Relaxed structures from a DFT study of these cases:
- a Ge dangling bond (backed by two Si and one Ge) with added F near the interface of SiO2 on relaxed Si0.25Ge0.75(001)
- a Ge dangling bond (backed by two Si and one Ge) near the interface of SiO2 on relaxed Si0.25Ge0.75(001)

They can include metastable forms and reference structures, such as a clean host or a free molecule. Learned potentials proposed many of the starting structures, and made any amorphous part.

A periodic cell (FGe70H3O72Si66), relaxed in r2SCAN:
212
Lattice="11.2212 0 0 0 11.2212 0 0.0683 0.5976 30.4881" pbc="T T T"
O 10.564 5.573 0.097
O 11.14 0.319 0.344
O 5.383 9.298 0.431
O 3.581 11.119 0.424
Ge 6.674 1.173 0.486
Ge 1.665 7.422 0.472
Si 4.795 4.815 0.696
Si 6.683 6.376 0.707
Si 0.978 1.487 0.797
Si 10.086 10.373 0.818
Si 9.636 4.494 0.884
Si 5.884 8.372 1.694
Si 2.768 0.373 1.802
Ge 5.67 2.935 1.919
Ge 2.906 5.815 1.858
Ge 8.343 0.189 2.02
Ge 0.1 8.646 1.956
Ge 11.058 3.037 2.097
Ge 8.308 5.749 2.315
Ge 4.172 1.603 3.32
Ge 1.457 4.41 3.326
Ge 4.298 7.267 3.271
Ge 7.044 9.821 3.311
Ge 1.583 10.03 3.307
Ge 9.858 7.272 3.414
Ge 9.709 1.6 3.507
Ge 7.009 4.194 3.583
Ge 0.034 0.141 4.741
Si 2.914 8.625 4.738
Ge 5.585 11.306 4.685
Si 2.828 3.008 4.751
Ge 0.028 5.786 4.773
Ge 5.564 5.75 4.785
Si 8.472 8.614 4.818
Si 8.436 2.943 4.983
Ge 1.431 1.602 6.132
Ge 1.47 7.228 6.119
Ge 7.056 7.172 6.144
Ge 6.994 1.491 6.186
Si 4.172 4.368 6.172
Si 9.856 4.384 6.204
Si 4.226 9.975 6.157
Si 9.851 9.983 6.166
Ge 2.835 0.16 7.545
Ge 5.627 8.596 7.547
Ge 0.027 2.992 7.576
Ge 5.586 2.964 7.552
Ge 2.815 5.779 7.564
Ge 8.453 5.769 7.581
Ge 0.023 8.598 7.559
Ge 8.459 11.348 7.58
Ge 4.19 1.589 9.008
Ge 9.839 1.576 8.994
Ge 7.046 4.335 8.991
Ge 1.429 4.38 9.015
Ge 4.215 7.197 8.987
Ge 9.823 7.205 9.01
Ge 1.444 9.975 9.006
Ge 7.046 9.96 9.004
Si 2.837 3.011 10.404
Si 8.471 2.97 10.387
Ge 5.602 5.751 10.389
Ge 11.204 5.757 10.423
Si 2.844 8.588 10.404
Si 8.427 8.595 10.403
Ge 5.619 11.386 10.397
Ge 11.236 11.376 10.425
Ge 1.456 1.623 11.796
Ge 7.065 1.606 11.779
Si 9.816 4.33 11.793
Si 4.204 4.37 11.792
Ge 1.435 7.174 11.793
Ge 7.022 7.186 11.777
Si 4.228 9.971 11.759
Si 9.793 9.969 11.76
Ge 11.168 8.573 13.137
Ge 2.919 11.422 13.148
Ge 11.244 3.008 13.236
Ge 5.668 3.063 13.179
Ge 2.812 5.718 13.233
Ge 8.41 5.724 13.155
Ge 5.572 8.579 13.191
Ge 8.437 11.365 13.183
Ge 1.393 10.042 14.438
Ge 4.375 1.595 14.594
Ge 9.763 1.644 14.614
Ge 9.829 7.064 14.577
Ge 7.066 9.9 14.606
Ge 6.972 4.5 14.722
Ge 4.12 7.214 14.651
Ge 1.455 4.326 14.768
Si 8.428 8.436 15.95
Si 2.618 8.622 15.906
Ge 11.051 11.239 15.889
Si 2.973 2.889 16.048
Si 8.409 3.062 16.016
Ge 5.764 11.346 16.056
Ge 11.234 5.794 16.169
Ge 5.523 5.964 16.193
Ge 3.682 10.424 17.037
Si 10.209 9.385 17.112
O 0.641 0.794 17.331
Si 7.241 1.544 17.347
Si 0.829 7.822 17.257
Si 4.304 4.299 17.41
Si 2.236 1.095 17.472
Si 7.003 7.385 17.506
Ge 9.877 4.226 17.559
H 10.885 3.178 18.036
O 8.473 0.882 18.245
O 3.267 4.965 18.536
O 7.701 6.276 18.463
O 6.485 8.573 18.528
Si 5.7 2.773 18.584
O 9.892 9.895 18.644
F 3.739 9.826 18.701
O 1.106 7.71 18.89
O 4.572 1.866 19.335
Si 8.905 5.588 19.296
Si 9.047 11.076 19.36
Si 2.994 1.608 19.623
O 0.884 5.232 19.693
O 9.995 6.73 19.696
O 6.645 3.378 19.751
Si 2.344 4.557 19.807
O 2.16 2.973 19.942
Si 0.369 6.746 19.965
Si 6.688 9.191 20.023
O 7.739 10.414 20.047
O 10.034 0.592 20.436
O 8.28 5.048 20.706
O 5.304 9.741 20.659
O 3.03 0.781 21.001
Si 6.84 4.356 21.011
O 5.594 5.389 21.019
O 7.214 8.027 21.046
O 2.999 5.081 21.179
O 4.01 7.488 21.231
O 0.685 7.2 21.477
Si 4.242 5.955 21.688
Si 4.445 8.949 21.782
Si 10.541 11.425 21.937
O 9.928 9.946 22.15
O 0.911 11.314 22.245
O 3.14 9.75 22.272
Si 2.53 11.258 22.326
O 6.869 3.476 22.355
Si 6.955 7.94 22.647
O 9.919 1.249 22.993
O 5.532 8.665 22.986
O 6.939 6.401 23.137
Si 0.522 6.938 23.061
O 4.25 5.829 23.303
O 11.022 5.527 23.373
O 8.142 8.606 23.479
Si 9.643 9.143 23.512
O 3.108 0.683 23.702
O 10.791 8.05 23.722
O 1.954 6.999 23.786
Si 6.592 3.03 23.881
O 5.209 2.22 24.024
O 7.738 1.984 24.326
Si 9.35 1.962 24.322
O 9.856 3.474 24.307
Si 3.226 6.295 24.471
Si 10.153 5.004 24.631
Si 7.194 5.891 24.659
Si 4.079 1.37 24.806
O 6.598 4.385 24.79
O 9.669 10.114 24.766
O 8.792 5.842 24.868
O 2.804 4.992 25.314
O 3.929 7.37 25.445
O 9.852 1.254 25.693
O 3.197 2.42 25.656
O 6.523 6.962 25.686
O 4.736 11.55 25.884
O 11.001 5.124 25.997
Si 10.243 10.936 25.988
O 0.634 10.781 26.104
Si 3.228 3.858 26.372
Si 5.198 7.58 26.424
O 5.238 9.149 26.848
O 4.664 4.181 27.04
Si 4.516 10.574 27.178
O 9.594 10.326 27.344
O 2.914 10.41 27.364
Si 1.438 11.019 27.495
O 2.2 3.834 27.595
Si 10.745 5.068 27.583
O 1.352 1.37 27.812
O 5.021 6.704 27.778
O 9.239 5.573 27.932
O 10.957 3.55 28.151
Si 5.243 5.149 28.193
O 6.807 4.747 28.319
O 0.587 6.091 28.27
Si 1.196 2.863 28.379
O 5.046 11.173 28.615
Si 10.304 9.758 28.681
O 0.646 10.224 28.666
O 10.339 8.157 28.845
Si 8.077 5.424 29.044
Si 0.174 7.084 29.487
O 4.523 4.949 29.63
H 7.437 2.327 29.738
O 7.54 6.825 29.715
O 1.581 2.845 29.943
O 9.497 10.387 29.927
O 8.673 4.473 30.237
Si 5.103 11.339 30.255
H 2.742 9.042 30.437

A periodic cell (FGe70H3O72Si66), relaxed in r2SCAN:
212
Lattice="11.2212 0 0 0 11.2212 0 0.0683 0.5976 30.4881" pbc="T T T"
O 10.544 5.608 0.129
O 11.123 0.326 0.342
O 3.572 11.131 0.429
Ge 6.666 1.192 0.493
Ge 1.664 7.44 0.482
O 5.372 9.311 0.451
Si 4.787 4.838 0.701
Si 6.677 6.393 0.714
Si 0.965 1.49 0.791
Si 10.072 10.379 0.813
Si 9.623 4.509 0.897
Si 5.876 8.382 1.708
Si 2.754 0.384 1.803
Ge 5.655 2.952 1.917
Ge 2.898 5.83 1.862
Ge 8.333 0.199 2.016
Ge 0.087 8.658 1.955
Ge 11.05 3.047 2.089
Ge 8.291 5.759 2.325
Ge 4.156 1.62 3.314
Ge 1.443 4.423 3.317
Ge 4.285 7.282 3.274
Ge 7.033 9.838 3.311
Ge 1.566 10.043 3.306
Ge 9.843 7.287 3.411
Ge 9.698 1.613 3.5
Ge 6.987 4.206 3.586
Ge 5.569 0.102 4.673
Ge 0.018 0.153 4.734
Si 2.809 3.023 4.74
Si 2.897 8.638 4.734
Ge 0.011 5.798 4.762
Ge 5.545 5.765 4.784
Si 8.459 8.63 4.813
Si 8.419 2.952 4.975
Ge 1.414 1.617 6.119
Ge 1.45 7.239 6.11
Ge 7.04 7.189 6.131
Si 4.209 9.993 6.142
Ge 6.973 1.503 6.178
Si 4.148 4.383 6.161
Si 9.838 4.398 6.188
Si 9.833 9.998 6.159
Ge 2.822 0.178 7.527
Ge 5.559 2.98 7.536
Ge 5.609 8.614 7.527
Ge 11.224 8.61 7.545
Ge 11.226 3.003 7.557
Ge 2.79 5.788 7.553
Ge 8.434 5.782 7.561
Ge 8.437 11.36 7.57
Ge 4.168 1.606 8.996
Ge 9.813 1.596 8.976
Ge 1.403 4.383 9
Ge 7.02 4.353 8.963
Ge 4.193 7.218 8.957
Ge 9.8 7.215 8.99
Ge 1.425 9.997 8.976
Ge 7.023 9.971 8.992
Si 2.799 3.011 10.395
Si 8.438 2.992 10.361
Ge 5.577 5.771 10.353
Ge 11.174 5.761 10.398
Si 2.826 8.614 10.366
Si 8.402 8.6 10.384
Ge 5.607 11.412 10.383
Ge 11.213 11.392 10.393
Si 4.179 4.388 11.743
Ge 1.414 7.194 11.731
Si 4.202 10.002 11.726
Si 9.776 9.981 11.721
Ge 1.407 1.625 11.798
Ge 7.056 1.627 11.773
Si 9.769 4.348 11.771
Ge 6.992 7.189 11.756
Ge 5.633 3.091 13.14
Ge 5.559 8.62 13.143
Ge 11.144 8.571 13.078
Ge 2.871 11.408 13.141
Ge 11.159 3.01 13.219
Ge 8.364 5.724 13.151
Ge 2.791 5.751 13.158
Ge 8.454 11.387 13.162
Ge 1.342 9.996 14.423
Ge 4.317 1.642 14.548
Ge 9.782 7.112 14.526
Ge 4.104 7.249 14.563
Ge 7.066 9.938 14.556
Ge 9.747 1.611 14.675
Ge 1.395 4.376 14.653
Ge 6.932 4.482 14.718
Si 2.59 8.564 15.891
Si 8.495 8.562 15.929
Si 2.847 2.948 15.964
Ge 0.047 11.389 15.979
Ge 5.749 11.395 15.975
Si 8.294 2.993 16.067
Ge 11.181 5.806 16.071
Ge 5.512 6.043 16.099
Ge 3.688 10.422 16.876
Si 2.031 0.984 17.068
Si 10.332 9.501 17.108
Si 0.786 7.767 17.244
Si 4.102 4.502 17.276
Ge 9.87 4.189 17.431
Si 7.051 7.432 17.436
Si 7.167 1.441 17.492
H 10.898 3.147 17.898
O 5.223 3.681 18.125
O 8.479 0.768 18.255
O 7.723 6.275 18.348
O 3.089 5.228 18.358
O 6.545 8.589 18.5
F 3.863 10.097 18.607
O 2.078 0.974 18.722
O 9.992 9.875 18.68
Si 5.476 2.272 18.936
O 0.927 7.564 18.881
Si 8.817 5.417 19.169
Si 9.115 11.027 19.402
Si 3.246 1.649 19.648
Si 2.385 4.687 19.727
O 0.822 5.093 19.724
O 9.862 6.472 19.847
O 2.603 3.121 19.881
Si 0.248 6.594 19.992
Si 6.747 9.151 20.011
O 7.853 10.323 20.123
O 8.047 4.578 20.322
O 10.078 0.617 20.443
O 6.144 2.709 20.358
O 5.377 9.771 20.613
O 5.571 5.221 21.011
O 7.19 7.942 21.02
O 3.387 0.957 21.097
Si 6.699 4.06 21.052
O 2.962 5.353 21.063
O 4.227 7.527 21.335
O 0.623 7.152 21.457
Si 4.305 5.956 21.687
Si 4.573 9.031 21.811
Si 10.689 11.497 21.922
O 1.087 11.513 22.108
O 3.241 9.833 22.23
O 10.198 9.981 22.173
Si 2.696 11.369 22.307
O 7.052 3.604 22.545
Si 7.024 7.964 22.638
O 10.022 1.27 23.009
O 5.688 8.839 23.007
Si 0.59 6.929 23.053
O 6.896 6.459 23.205
O 4.268 5.702 23.287
O 8.321 8.573 23.324
O 11.107 5.522 23.405
Si 9.791 9.156 23.488
O 3.207 0.71 23.739
O 2.056 7.001 23.707
O 10.924 8.063 23.768
Si 6.693 3.074 24.02
O 5.299 2.274 24.114
Si 9.441 1.97 24.348
O 9.926 3.487 24.344
O 7.827 1.994 24.419
Si 3.288 6.277 24.444
Si 10.208 5.024 24.649
Si 7.248 5.937 24.707
O 8.855 5.887 24.822
O 9.685 10.108 24.757
Si 4.146 1.415 24.854
O 6.676 4.429 24.934
O 2.81 5.041 25.353
O 4.046 7.369 25.36
O 9.962 1.244 25.7
O 3.212 2.455 25.656
O 6.628 7.021 25.757
O 4.779 11.595 25.941
O 11.025 5.158 26.029
Si 10.288 10.911 25.983
O 0.674 10.716 26.107
Si 3.225 3.883 26.389
Si 5.249 7.602 26.419
O 5.252 9.168 26.853
O 4.659 4.184 27.066
Si 4.542 10.592 27.206
O 9.616 10.321 27.336
O 2.941 10.424 27.391
Si 1.456 11.009 27.501
O 2.181 3.837 27.596
Si 10.746 5.074 27.608
O 1.337 1.367 27.781
O 5.008 6.718 27.757
O 9.238 5.585 27.94
O 10.941 3.544 28.153
Si 5.238 5.172 28.199
O 6.801 4.771 28.331
O 0.591 6.075 28.319
Si 1.181 2.854 28.369
O 5.071 11.182 28.642
Si 10.315 9.762 28.682
O 0.657 10.232 28.681
O 10.351 8.161 28.842
Si 8.073 5.445 29.052
Si 0.173 7.093 29.511
O 4.51 4.987 29.633
H 7.421 2.342 29.739
O 7.537 6.847 29.722
O 1.575 2.827 29.929
O 9.493 10.39 29.919
O 8.667 4.492 30.243
Si 5.102 11.354 30.278
H 2.738 9.059 30.444
